Relaxed structures from a DFT study of these cases:
- rutile TiO2 with 4 Ta for Ti and 1 Ti vacancy in 16 formula units; lowest arrangement found, stress-free
- anatase TiO2 with 4 Ta for Ti and 1 Ti vacancy in 16 formula units; lowest arrangement found, stress-free
- α-PbO2-type TiO2 with 4 Ta for Ti and 1 Ti vacancy in 16 formula units; lowest arrangement found, stress-free

They can include metastable forms, forms that only their symmetry keeps from distorting, and reference structures, such as a clean host or a free molecule. Many lattices were held, and may come from another functional. Learned potentials proposed many of the starting structures, and made any amorphous part.

A crystal, started in the rutile structure (Ta4Ti11O32), loosely relaxed in PBEsol with the lattice free:
{"group": "Cm", "cell": {"a": 11.833, "b": 13.145, "c": 8.86, "beta": 131.8}, "sites": [["O", "2a", 0.0166, 0, 0.2894], ["O", "2a", 0.0286, 0.5, 0.3099], ["O", "2a", 0.2262, 0.5, 0.7007], ["O", "2a", 0.2297, 0, 0.72], ["O", "2a", 0.2801, 0, 0.2978], ["O", "2a", 0.2841, 0.5, 0.3106], ["O", "2a", 0.4772, 0.5, 0.6995], ["O", "2a", 0.4938, 0, 0.7241], ["O", "4b", 0.0041, 0.348, 0.5074], ["O", "4b", 0.0055, 0.1519, 0.5055], ["O", "4b", 0.0064, 0.4027, 0.0118], ["O", "4b", 0.0317, 0.2506, 0.812], ["O", "4b", 0.2276, 0.2496, 0.2017], ["O", "4b", 0.2536, 0.4014, 0.006], ["O", "4b", 0.2537, 0.0992, 0.0054], ["O", "4b", 0.2542, 0.1604, 0.5058], ["O", "4b", 0.2543, 0.3491, 0.5051], ["O", "4b", 0.2818, 0.2492, 0.811], ["O", "4b", 0.477, 0.2502, 0.2008], ["O", "4b", 0.4994, 0.4009, 0], ["Ta", "2a", 0.02, 0, 0.5014], ["Ta", "2a", 0.1274, 0, 0.0088], ["Ta", "2a", 0.248, 0.5, 0.4977], ["Ta", "2a", 0.4908, 0, 0.5121], ["Ti", "2a", 0.1224, 0.5, 0.0007], ["Ti", "2a", 0.3734, 0.5, 0.0105], ["Ti", "2a", 0.3748, 0, 0.9947], ["Ti", "4b", 0.1295, 0.2437, 0.4999], ["Ti", "4b", 0.2453, 0.2518, 0.0055], ["Ti", "4b", 0.3736, 0.2439, 0.5023], ["Ti", "4b", 0.4921, 0.2483, 0.0001]]}

A crystal, started in the rutile structure (Ta4Ti11O32), loosely relaxed in PBEsol with the lattice free:
{"group": "Cm", "cell": {"a": 13.118, "b": 11.84, "c": 9.305, "beta": 134.79}, "sites": [["O", "2a", 0.1489, 0.5, 0.996], ["O", "2a", 0.1513, 0.5, 0.5009], ["O", "2a", 0.1556, 0, 0.0066], ["O", "2a", 0.1595, 0, 0.5018], ["O", "2a", 0.3394, 0.5, 0.5005], ["O", "2a", 0.3454, 0.5, 0.9962], ["O", "2a", 0.3477, 0, 0.5013], ["O", "2a", 0.3511, 0, 0.0056], ["O", "4b", 0.0971, 0.3738, 0.6963], ["O", "4b", 0.0975, 0.1261, 0.1976], ["O", "4b", 0.0975, 0.3755, 0.1949], ["O", "4b", 0.1072, 0.132, 0.7172], ["O", "4b", 0.1504, 0.2501, 0.0012], ["O", "4b", 0.1521, 0.2492, 0.5013], ["O", "4b", 0.3467, 0.2507, 0.5008], ["O", "4b", 0.349, 0.2506, 0.0013], ["O", "4b", 0.3916, 0.3682, 0.286], ["O", "4b", 0.4019, 0.1262, 0.3056], ["O", "4b", 0.4023, 0.3739, 0.8046], ["O", "4b", 0.4025, 0.1246, 0.8072], ["Ta", "2a", 0.0033, 0, 0.0013], ["Ta", "2a", 0.4994, 0, 0.5011], ["Ta", "4b", 0.4998, 0.2661, 0.502], ["Ti", "2a", 0.006, 0.5, 0.0012], ["Ti", "4b", 0.0053, 0.2544, 0.0008], ["Ti", "4b", 0.2446, 0.1216, 0.5048], ["Ti", "4b", 0.2538, 0.1254, 0.9948], ["Ti", "4b", 0.2542, 0.3784, 0.4973], ["Ti", "4b", 0.2549, 0.3736, 0.0091]]}

A crystal, started in the rutile structure (32 O, 4 Ta and 11 Ti atoms), loosely relaxed in PBEsol with the lattice free:
47
Lattice="4.646 4.6478 5.9319 4.6528 4.65 -5.9389 -4.6437 4.6477 -5.9336" pbc="T T T"
O 0.929 8.394 -10.403
O -1.352 7.904 -8.908
Ti 0.067 9.261 -8.884
O 1.442 10.691 -8.917
Ta -2.311 6.97 -7.392
Ti 2.335 6.953 -7.37
O 0.944 8.4 -7.427
O 1.528 6.144 -5.963
O 3.276 7.9 -5.953
O 3.275 12.527 -5.951
Ti 4.608 4.645 -5.886
O -1.374 7.914 -5.941
Ti 0.056 9.271 -5.882
Ti 4.632 9.342 -5.913
O 1.46 10.702 -5.942
Ti 2.326 6.947 -4.567
O 3.768 5.551 -4.466
O 0.936 8.396 -4.465
O 5.588 8.405 -4.499
O 3.784 10.21 -4.482
O -0.965 5.681 -4.369
Ti -2.309 6.95 -4.375
O 1.043 3.67 -4.339
Ta -0.005 4.676 -3.131
O -1.392 3.241 -2.989
O 1.449 6.08 -2.993
O -1.37 7.908 -2.974
O 3.276 7.891 -2.997
O 1.425 10.703 -2.991
O 6.117 10.729 -2.973
Ta 4.737 9.311 -2.863
O 5.686 8.274 -1.629
O 3.696 10.262 -1.615
O 0.928 3.757 -1.498
O -0.87 5.559 -1.494
O 3.783 5.566 -1.498
Ta 2.398 7.019 -1.457
O 0.942 8.404 -1.495
Ti 6.975 6.975 -1.447
O 1.414 1.419 0.013
O 1.428 6.054 -0.013
O 3.212 7.833 0.046
O 3.776 5.553 1.467
Ti 2.395 7.023 1.462
Ti 6.936 7.007 1.456
Ti 4.603 4.639 2.982
O 3.773 5.559 4.442

A crystal, started in the rutile structure (Ta4Ti11O32), relaxed in PBEsol with the lattice free:
{"group": "C2", "cell": {"a": 11.845, "b": 13.114, "c": 8.87, "beta": 131.89}, "sites": [["O", "2a", 0, 0.1491, 0], ["O", "2a", 0, 0.3481, 0], ["O", "2a", 0, 0.6512, 0], ["O", "2a", 0, 0.8492, 0], ["O", "2b", 0, 0.0898, 0.5], ["O", "2b", 0, 0.4084, 0.5], ["O", "2b", 0, 0.5972, 0.5], ["O", "2b", 0, 0.901, 0.5], ["O", "4c", 0.0245, 0.2486, 0.2837], ["O", "4c", 0.0282, 0.499, 0.8035], ["O", "4c", 0.0284, 0.0001, 0.8061], ["O", "4c", 0.0285, 0.7494, 0.3047], ["O", "4c", 0.2223, 0.9989, 0.1939], ["O", "4c", 0.2238, 0.7489, 0.6953], ["O", "4c", 0.2247, 0.5, 0.1964], ["O", "4c", 0.24, 0.2492, 0.7156], ["O", "4c", 0.2474, 0.6513, 0.9952], ["O", "4c", 0.2486, 0.8475, 0.9957], ["O", "4c", 0.2491, 0.4018, 0.4999], ["O", "4c", 0.2493, 0.0963, 0.5001], ["Ta", "2a", 0, 0.5013, 0], ["Ta", "2b", 0, 0.749, 0.5], ["Ta", "4c", 0.2342, 0.249, 0.5002], ["Ti", "2a", 0, 0.0049, 0], ["Ti", "4c", 0.1194, 0.0058, 0.4969], ["Ti", "4c", 0.1226, 0.4923, 0.5031], ["Ti", "4c", 0.1239, 0.2496, 0.9931], ["Ti", "4c", 0.1289, 0.7557, 0.0071], ["Ti", "4c", 0.2455, 0.0041, 0.0001]]}

A crystal, started in the rutile structure (Ta4Ti11O32), relaxed in r2SCAN+rVV10 with the lattice free:
{"group": "F222", "cell": {"a": 11.875, "b": 13.08, "c": 13.178}, "sites": [["O", "8f", 0, 0.1498, 0], ["O", "8f", 0, 0.1516, 0.5], ["O", "8i", 0.25, 0.0913, 0.75], ["O", "8i", 0.25, 0.098, 0.25], ["O", "16k", 0.0009, 0.0974, 0.7499], ["O", "16k", 0.1182, 0.2498, 0.8577], ["O", "16k", 0.1238, 0.2497, 0.1524], ["O", "16k", 0.1253, 0.0006, 0.903], ["O", "16k", 0.1263, 0.0005, 0.5983], ["O", "16k", 0.2495, 0.1516, 0.4976], ["Ta", "4b", 0, 0, 0.5], ["Ta", "4c", 0.25, 0.25, 0.25], ["Ta", "8j", 0.0165, 0.25, 0.75], ["Ti", "4a", 0, 0, 0], ["Ti", "8e", 0.2455, 0, 0], ["Ti", "16k", 0.1264, 0.2467, 0.9965], ["Ti", "16k", 0.1291, 0.0071, 0.7514]]}

A crystal, started in the rutile structure (Ta4Ti11O32), relaxed in LDA with the lattice free:
{"group": "F222", "cell": {"a": 11.757, "b": 12.988, "c": 13.098}, "sites": [["O", "8f", 0, 0.1496, 0], ["O", "8f", 0, 0.1519, 0.5], ["O", "8i", 0.25, 0.0921, 0.75], ["O", "8i", 0.25, 0.0976, 0.25], ["O", "16k", 0.0001, 0.0972, 0.2502], ["O", "16k", 0.1189, 0.2496, 0.8583], ["O", "16k", 0.1234, 0.2496, 0.1521], ["O", "16k", 0.1252, 0.0009, 0.9027], ["O", "16k", 0.1268, 0.0008, 0.5986], ["O", "16k", 0.2491, 0.1515, 0.497], ["Ta", "4b", 0, 0, 0.5], ["Ta", "4c", 0.25, 0.25, 0.25], ["Ta", "8j", 0.017, 0.25, 0.75], ["Ti", "4a", 0, 0, 0], ["Ti", "8e", 0.2456, 0, 0], ["Ti", "16k", 0.1265, 0.2465, 0.9974], ["Ti", "16k", 0.129, 0.0073, 0.7516]]}

A crystal, started in the columbite structure (32 O, 4 Ta and 11 Ti atoms), loosely relaxed in PBEsol with the lattice free:
47
Lattice="4.5983 5.5573 -0.0133 4.5943 -5.5541 -0.0047 0.0194 0.0078 -9.8949" pbc="T T T"
O 3.381 -3.465 -9.491
O 3.602 -0.659 -9.511
O 8.173 -0.679 -9.523
O 3.356 2.09 -9.519
Ti 2.359 -1.783 -8.672
Ti 4.531 0.952 -8.698
Ti 6.928 -1.832 -8.586
Ta 4.635 -4.733 -8.496
O 1.189 -0.625 -8.001
O 5.854 -3.411 -7.854
O 5.825 2.147 -7.872
O 5.654 -0.653 -7.815
O 3.278 3.394 -7.113
O 3.357 -2.073 -7.026
O 3.603 0.683 -7.041
O 8.084 0.778 -7.029
Ti 4.65 -0.953 -6.206
Ta 6.757 1.927 -6.174
Ti 2.495 1.963 -6.229
O 5.866 -2.053 -5.355
O 1.193 0.808 -5.388
O 5.609 0.663 -5.344
O 5.961 3.425 -5.265
O 3.393 -3.424 -4.526
O 3.576 -0.639 -4.544
O 3.384 2.147 -4.526
O 8.045 -0.605 -4.373
Ta 4.702 -4.743 -3.92
Ti 2.321 -1.796 -3.772
Ti 6.907 -1.799 -3.728
Ti 4.502 0.927 -3.643
O 5.845 -3.482 -2.873
O 1.069 -0.681 -2.868
O 5.623 -0.669 -2.855
O 5.843 2.091 -2.888
O 3.537 0.663 -2.075
O 3.358 3.443 -2.062
O 3.359 -2.148 -2.048
O 8.186 0.637 -2.045
Ti 4.641 -1.016 -1.252
Ta 6.919 1.801 -1.268
Ti 2.21 1.813 -1.241
Ti 4.572 4.545 -1.249
O 5.842 -2.14 -0.446
O 5.644 0.635 -0.402
O 1.035 0.673 -0.441
O 5.865 3.431 -0.436

A crystal, started in the columbite structure (32 O, 4 Ta and 11 Ti atoms), loosely relaxed in PBEsol with the lattice free:
47
Lattice="4.5993 5.5634 -0.0056 4.5937 -5.5588 -0.0066 0.0132 -0.0008 -9.8831" pbc="T T T"
O 3.371 -3.473 -9.492
O 3.577 -0.677 -9.501
O 8.158 -0.668 -9.521
O 3.36 2.089 -9.515
Ti 4.617 0.989 -8.667
Ti 2.328 -1.813 -8.588
Ti 6.899 -1.823 -8.614
Ta 4.555 -4.75 -8.452
O 1.163 -0.621 -7.986
O 5.836 -3.419 -7.874
O 5.639 -0.636 -7.842
O 5.834 2.15 -7.85
O 3.249 3.399 -7.127
O 3.366 -2.052 -7.018
O 3.599 0.68 -7.048
O 8.037 0.817 -7.002
Ti 2.459 1.948 -6.311
Ti 4.598 -0.917 -6.223
Ti 6.73 1.913 -6.121
O 5.844 -2.059 -5.37
O 1.193 0.818 -5.397
O 5.609 0.682 -5.337
O 5.958 3.399 -5.296
O 3.571 -0.629 -4.56
O 3.372 -3.42 -4.52
O 3.37 2.158 -4.549
O 8.082 -0.588 -4.432
Ta 4.692 -4.707 -3.937
Ti 2.294 -1.83 -3.837
Ta 6.892 -1.815 -3.718
Ti 4.515 0.937 -3.687
O 5.86 -3.466 -2.884
O 1.055 -0.674 -2.89
O 5.613 -0.655 -2.858
O 5.829 2.1 -2.888
O 3.533 0.671 -2.086
O 8.176 0.653 -2.068
O 3.38 3.455 -2.067
O 3.351 -2.137 -2.05
Ta 6.928 1.822 -1.276
Ti 4.562 -1.006 -1.189
Ti 2.253 1.785 -1.18
Ti 4.647 4.588 -1.24
O 5.837 -2.141 -0.468
O 1.033 0.654 -0.46
O 5.64 0.65 -0.412
O 5.858 3.442 -0.432

A crystal, started in the columbite structure (Ta4Ti11O32), loosely relaxed in PBEsol with the lattice free:
{"group": "C2", "cell": {"a": 9.187, "b": 11.126, "c": 9.889, "beta": 90.16}, "sites": [["O", "4c", 0.1093, 0.0604, 0.4143], ["O", "4c", 0.1129, 0.9405, 0.166], ["O", "4c", 0.113, 0.56, 0.9206], ["O", "4c", 0.1133, 0.4387, 0.1653], ["O", "4c", 0.1137, 0.0581, 0.9157], ["O", "4c", 0.1149, 0.9416, 0.6664], ["O", "4c", 0.1238, 0.445, 0.6841], ["O", "4c", 0.1277, 0.5724, 0.4165], ["O", "4c", 0.1318, 0.1933, 0.6679], ["O", "4c", 0.134, 0.6921, 0.6659], ["O", "4c", 0.1348, 0.3097, 0.9173], ["O", "4c", 0.1357, 0.6868, 0.1629], ["O", "4c", 0.1361, 0.1884, 0.1639], ["O", "4c", 0.137, 0.8054, 0.9176], ["O", "4c", 0.1389, 0.8123, 0.4138], ["O", "4c", 0.1448, 0.3036, 0.4085], ["Ta", "2a", 0, 0.9102, 0], ["Ta", "2b", 0, 0.9139, 0.5], ["Ta", "4c", 0.0056, 0.5767, 0.2679], ["Ti", "2a", 0, 0.4108, 0], ["Ti", "4c", 0.0005, 0.0909, 0.7549], ["Ti", "4c", 0.2338, 0.1732, 0.4961], ["Ti", "4c", 0.2415, 0.3355, 0.7516], ["Ti", "4c", 0.2417, 0.6608, 0.9999], ["Ti", "4c", 0.2419, 0.3315, 0.2587]]}

A crystal, started in the columbite structure (32 O, 4 Ta and 11 Ti atoms), loosely relaxed in PBEsol with the lattice free:
47
Lattice="4.6047 5.5683 -0.0004 4.5843 -5.5514 0.0096 -0.0098 0.0089 -9.892" pbc="T T T"
O 3.322 -3.407 -9.467
O 8.104 -0.626 -9.459
O 3.496 -0.63 -9.447
O 3.443 2.164 -9.295
Ta 6.813 -1.937 -8.873
Ti 4.626 -4.634 -8.735
Ti 4.56 0.987 -8.582
Ti 2.37 -1.832 -8.548
O 5.827 -3.455 -7.808
O 1.044 -0.668 -7.804
O 5.638 -0.705 -7.801
O 5.868 2.124 -7.779
O 3.348 -2.105 -6.995
O 8.13 0.65 -6.961
O 3.527 0.677 -6.977
O 3.308 3.428 -6.979
Ti 4.692 -0.97 -6.171
Ti 2.279 1.796 -6.181
Ti 6.87 1.775 -6.151
Ta 4.536 4.603 -6.182
O 5.854 -2.105 -5.369
O 5.648 0.643 -5.375
O 1.036 0.655 -5.349
O 5.849 3.441 -5.335
O 3.548 -0.673 -4.555
O 3.303 -3.447 -4.528
O 8.112 -0.681 -4.518
O 3.33 2.106 -4.55
Ti 2.319 -1.78 -3.751
Ti 4.582 -4.568 -3.683
Ti 4.54 0.911 -3.647
Ta 6.904 -1.955 -3.475
O 5.724 -3.396 -3.011
O 1.077 -0.642 -2.896
O 5.65 -0.629 -2.875
O 5.828 2.139 -2.872
O 3.626 0.616 -2.152
O 3.293 -2.098 -2.075
O 8.151 0.712 -2.06
O 3.467 3.593 -2.042
Ti 4.402 -0.81 -1.25
Ta 6.853 1.855 -1.228
Ti 4.77 4.707 -1.201
O 5.704 -1.969 -0.436
O 5.61 0.699 -0.369
O 5.89 3.463 -0.377
O 0.95 0.603 -0.328

A crystal, started in the columbite structure (32 O, 4 Ta and 11 Ti atoms), loosely relaxed in PBEsol with the lattice free:
47
Lattice="4.5801 5.548 -0.0031 4.6082 -5.5713 0.0012 0.002 0.0038 -9.903" pbc="T T T"
O 3.249 2.173 -9.592
O 3.316 -3.479 -9.532
O 3.458 -0.792 -9.495
O 8.187 -0.695 -9.521
Ta 4.584 -4.629 -8.676
Ti 7.086 -1.959 -8.693
Ta 2.121 -1.949 -8.665
O 5.774 -0.828 -7.856
O 5.874 -3.504 -7.826
O 0.997 -0.666 -7.81
O 5.925 2.124 -7.722
O 3.388 -2.145 -7.041
O 8.127 0.631 -7.017
O 3.375 3.409 -7.002
O 3.44 0.595 -6.837
Ta 4.677 -0.846 -6.385
Ti 2.334 1.803 -6.181
Ti 6.855 1.832 -6.195
Ti 4.537 4.571 -6.038
O 1.003 0.664 -5.355
O 5.839 -2.094 -5.348
O 5.643 0.66 -5.347
O 5.851 3.446 -5.346
O 3.362 -3.413 -4.524
O 3.568 -0.669 -4.508
O 8.121 -0.686 -4.537
O 3.339 2.104 -4.542
Ti 4.628 -4.539 -3.746
Ti 2.388 -1.802 -3.731
Ti 6.779 -1.842 -3.713
Ti 4.537 0.968 -3.724
O 5.842 -3.431 -2.92
O 1.057 -0.661 -2.9
O 5.617 -0.694 -2.926
O 5.826 2.091 -2.926
O 3.343 -2.082 -2.089
O 8.177 0.638 -2.101
O 3.549 0.678 -2.087
O 3.316 3.453 -2.105
Ti 6.854 1.783 -1.375
Ti 4.567 4.61 -1.403
Ti 2.343 1.87 -1.179
Ta 4.594 -0.853 -1.083
O 5.758 0.608 -0.608
O 5.773 3.397 -0.458
O 5.823 -2.158 -0.419
O 1.052 0.643 -0.403

A crystal, started in the columbite structure (Ta4Ti11O32), relaxed in PBEsol with the lattice free:
{"group": "C2", "cell": {"a": 9.191, "b": 11.106, "c": 9.89, "beta": 90.23}, "sites": [["O", "4c", 0.1101, 0.561, 0.0854], ["O", "4c", 0.1107, 0.0574, 0.5814], ["O", "4c", 0.1117, 0.4425, 0.8346], ["O", "4c", 0.1119, 0.4392, 0.3368], ["O", "4c", 0.1136, 0.5579, 0.5856], ["O", "4c", 0.1142, 0.9386, 0.3351], ["O", "4c", 0.1259, 0.9432, 0.8183], ["O", "4c", 0.1272, 0.0716, 0.0799], ["O", "4c", 0.1338, 0.1869, 0.3333], ["O", "4c", 0.1338, 0.6924, 0.8321], ["O", "4c", 0.1343, 0.6883, 0.3348], ["O", "4c", 0.1345, 0.192, 0.831], ["O", "4c", 0.1354, 0.3073, 0.5806], ["O", "4c", 0.1354, 0.314, 0.084], ["O", "4c", 0.1365, 0.8087, 0.5826], ["O", "4c", 0.1467, 0.8057, 0.0916], ["Ta", "4c", 0.0047, 0.0719, 0.2259], ["Ta", "4c", 0.2463, 0.1625, 0.5007], ["Ti", "2a", 0, 0.4142, 0], ["Ti", "2b", 0, 0.4101, 0.5], ["Ti", "2b", 0, 0.9093, 0.5], ["Ti", "4c", 0.0024, 0.585, 0.7539], ["Ti", "4c", 0.2326, 0.675, 0.0049], ["Ti", "4c", 0.2456, 0.3385, 0.2462], ["Ti", "4c", 0.2491, 0.8353, 0.2393]]}

A crystal, started in the columbite structure (Ta4Ti11O32), loosely relaxed in r2SCAN+rVV10 with the lattice free:
{"group": "C2", "cell": {"a": 9.178, "b": 11.103, "c": 9.89, "beta": 90.26}, "sites": [["O", "4c", 0.1104, 0.5606, 0.0858], ["O", "4c", 0.1112, 0.057, 0.582], ["O", "4c", 0.1121, 0.4428, 0.8348], ["O", "4c", 0.1124, 0.4398, 0.337], ["O", "4c", 0.1142, 0.5576, 0.5856], ["O", "4c", 0.1144, 0.9393, 0.3351], ["O", "4c", 0.1259, 0.9437, 0.8199], ["O", "4c", 0.128, 0.0704, 0.0798], ["O", "4c", 0.1332, 0.693, 0.832], ["O", "4c", 0.1333, 0.1873, 0.3333], ["O", "4c", 0.134, 0.1924, 0.8319], ["O", "4c", 0.1344, 0.6888, 0.3353], ["O", "4c", 0.135, 0.3068, 0.5809], ["O", "4c", 0.1353, 0.3132, 0.0842], ["O", "4c", 0.1362, 0.8084, 0.5827], ["O", "4c", 0.1452, 0.8053, 0.0919], ["Ta", "4c", 0.0048, 0.0722, 0.2249], ["Ta", "4c", 0.2458, 0.1621, 0.5004], ["Ti", "2a", 0, 0.4139, 0], ["Ti", "2b", 0, 0.4099, 0.5], ["Ti", "2b", 0, 0.9094, 0.5], ["Ti", "4c", 0.0019, 0.585, 0.7537], ["Ti", "4c", 0.2322, 0.6751, 0.0044], ["Ti", "4c", 0.2466, 0.3391, 0.246], ["Ti", "4c", 0.2485, 0.8355, 0.2391]]}

A crystal, started in the columbite structure (Ta4Ti11O32), loosely relaxed in LDA with the lattice free:
{"group": "C2", "cell": {"a": 9.119, "b": 11.002, "c": 9.812, "beta": 90.31}, "sites": [["O", "4c", 0.11, 0.0572, 0.5824], ["O", "4c", 0.11, 0.5605, 0.0851], ["O", "4c", 0.1116, 0.4425, 0.8345], ["O", "4c", 0.1122, 0.4398, 0.3367], ["O", "4c", 0.1131, 0.5576, 0.5856], ["O", "4c", 0.1147, 0.9393, 0.3357], ["O", "4c", 0.1256, 0.9423, 0.8196], ["O", "4c", 0.1281, 0.0707, 0.0783], ["O", "4c", 0.1335, 0.1874, 0.3328], ["O", "4c", 0.1342, 0.6925, 0.8313], ["O", "4c", 0.1342, 0.6892, 0.3343], ["O", "4c", 0.1354, 0.1925, 0.8311], ["O", "4c", 0.1355, 0.3075, 0.581], ["O", "4c", 0.1355, 0.313, 0.0836], ["O", "4c", 0.1368, 0.8088, 0.5827], ["O", "4c", 0.1449, 0.8064, 0.0913], ["Ta", "4c", 0.0045, 0.0715, 0.2245], ["Ta", "4c", 0.2462, 0.1625, 0.5008], ["Ti", "2a", 0, 0.4146, 0], ["Ti", "2b", 0, 0.4109, 0.5], ["Ti", "2b", 0, 0.9101, 0.5], ["Ti", "4c", 0.0016, 0.5842, 0.754], ["Ti", "4c", 0.2323, 0.6759, 0.0046], ["Ti", "4c", 0.2456, 0.3374, 0.2462], ["Ti", "4c", 0.2485, 0.8354, 0.2395]]}
